Relaxed structures from a DFT study of the fcc Cu(111) / Mo-terminated A15 Mo3Al(001) junction

They can include metastable forms and reference structures, such as a clean host or a free molecule. Learned potentials proposed many of the starting structures, and made any amorphous part.

One of the parted halves (90 Cu atoms), relaxed in r2SCAN with the first 36 atoms held:
90
Lattice="5.0014 0 0 -0.6321 19.7456 0 0 0 32" pbc="T T F"
Cu 2.347 1.556 6.5
Cu 4.848 1.556 6.5
Cu 1.165 3.75 6.5
Cu 3.666 3.75 6.5
Cu -0.016 5.944 6.5
Cu 2.484 5.944 6.5
Cu 1.303 8.138 6.5
Cu 3.803 8.138 6.5
Cu 0.121 10.332 6.5
Cu 2.622 10.332 6.5
Cu 1.44 12.526 6.5
Cu 3.941 12.526 6.5
Cu 0.258 14.72 6.5
Cu 2.759 14.72 6.5
Cu 1.577 16.914 6.5
Cu 4.078 16.914 6.5
Cu 0.396 19.108 6.5
Cu 2.897 19.108 6.5
Cu 1.114 0.806 8.57
Cu 3.614 0.806 8.57
Cu -0.068 3 8.57
Cu 2.433 3 8.57
Cu 1.251 5.194 8.57
Cu 3.752 5.194 8.57
Cu 0.069 7.388 8.57
Cu 2.57 7.388 8.57
Cu 1.388 9.582 8.57
Cu 3.889 9.582 8.57
Cu 0.207 11.776 8.57
Cu 2.707 11.776 8.57
Cu 1.526 13.97 8.57
Cu 4.027 13.97 8.57
Cu 0.344 16.164 8.57
Cu 2.845 16.164 8.57
Cu 1.663 18.358 8.57
Cu 4.164 18.358 8.57
Cu 2.382 0.059 10.634
Cu 4.882 0.06 10.634
Cu 1.2 2.254 10.634
Cu 3.701 2.253 10.634
Cu 0.018 4.448 10.634
Cu 2.519 4.447 10.634
Cu 1.338 6.642 10.634
Cu 3.838 6.642 10.634
Cu 0.156 8.836 10.634
Cu 2.657 8.835 10.634
Cu 1.475 11.029 10.634
Cu 3.976 11.03 10.634
Cu 0.294 13.223 10.634
Cu 2.794 13.223 10.634
Cu 1.613 15.417 10.635
Cu 4.113 15.417 10.634
Cu 0.43 17.611 10.634
Cu 2.931 17.611 10.634
Cu -0.032 1.508 12.699
Cu 2.468 1.507 12.698
Cu 1.287 3.701 12.698
Cu 3.788 3.701 12.698
Cu 0.105 5.896 12.699
Cu 2.606 5.895 12.698
Cu 1.425 8.09 12.699
Cu 3.925 8.089 12.698
Cu 0.244 10.284 12.698
Cu 2.745 10.284 12.698
Cu 1.562 12.477 12.699
Cu 4.063 12.478 12.699
Cu 0.38 14.671 12.699
Cu 2.881 14.671 12.699
Cu 1.698 16.865 12.698
Cu 4.199 16.865 12.698
Cu 0.517 19.059 12.698
Cu 3.018 19.059 12.698
Cu 1.239 0.755 14.747
Cu 3.739 0.755 14.746
Cu 0.057 2.949 14.748
Cu 2.557 2.949 14.746
Cu 1.375 5.142 14.746
Cu 3.876 5.143 14.746
Cu 0.196 7.337 14.747
Cu 2.696 7.337 14.746
Cu 1.515 9.532 14.747
Cu 4.016 9.531 14.746
Cu 0.332 11.725 14.747
Cu 2.833 11.725 14.747
Cu 1.65 13.918 14.747
Cu 4.151 13.918 14.748
Cu 0.467 16.113 14.746
Cu 2.968 16.112 14.745
Cu 1.788 18.306 14.746
Cu 4.288 18.307 14.746

One of the parted halves (16 Al and 48 Mo atoms), relaxed in r2SCAN with the first 28 atoms held:
64
Lattice="5.0014 0 0 -0.6321 19.7456 0 0 0 32" pbc="T T F"
Al 2.619 1.144 21.765
Mo 0.084 2.376 21.765
Mo -0.005 4.848 21.765
Al 2.461 6.08 21.765
Mo -0.074 7.312 21.765
Mo -0.163 9.784 21.765
Al 2.303 11.016 21.765
Mo -0.232 12.249 21.765
Mo -0.321 14.72 21.765
Al 2.145 15.953 21.765
Mo -0.39 17.185 21.765
Mo -0.479 19.657 21.765
Mo 2.54 3.612 23
Mo 2.382 8.548 23
Mo 2.224 13.485 23
Mo 2.066 18.421 23
Mo 1.368 1.149 24.232
Mo 3.87 1.138 24.232
Al 0.04 3.612 24.232
Mo 1.21 6.086 24.232
Mo 3.712 6.074 24.232
Al -0.119 8.548 24.232
Mo 1.052 11.022 24.232
Mo 3.554 11.011 24.232
Al -0.277 13.485 24.232
Mo 3.396 15.947 24.232
Mo 0.894 15.958 24.232
Al -0.435 18.421 24.232
Mo 2.519 3.61 15.77
Mo 2.381 8.548 15.77
Mo 2.23 13.486 15.77
Mo 2.073 18.422 15.77
Al 2.62 1.144 16.722
Al 2.462 6.08 16.721
Al 2.303 11.017 16.721
Al 2.145 15.953 16.721
Mo 0.105 2.379 16.905
Mo -0.023 4.848 16.908
Mo -0.055 7.315 16.907
Mo -0.182 9.783 16.907
Mo -0.213 12.25 16.907
Mo -0.341 14.719 16.906
Mo -0.371 17.187 16.907
Mo -0.5 19.656 16.906
Mo 2.538 3.613 18.068
Mo 2.382 8.549 18.069
Mo 2.225 13.485 18.068
Mo 2.067 18.421 18.068
Mo 1.374 1.147 19.282
Mo 3.864 1.141 19.282
Al 0.04 3.612 19.325
Mo 1.216 6.083 19.282
Mo 3.706 6.078 19.282
Al -0.118 8.549 19.325
Mo 1.058 11.019 19.282
Mo 3.549 11.014 19.282
Al -0.276 13.485 19.325
Mo 0.901 15.956 19.282
Mo 3.391 15.95 19.282
Al -0.434 18.421 19.325
Mo 2.542 3.612 20.584
Mo 2.383 8.548 20.585
Mo 2.224 13.485 20.585
Mo 2.066 18.421 20.585
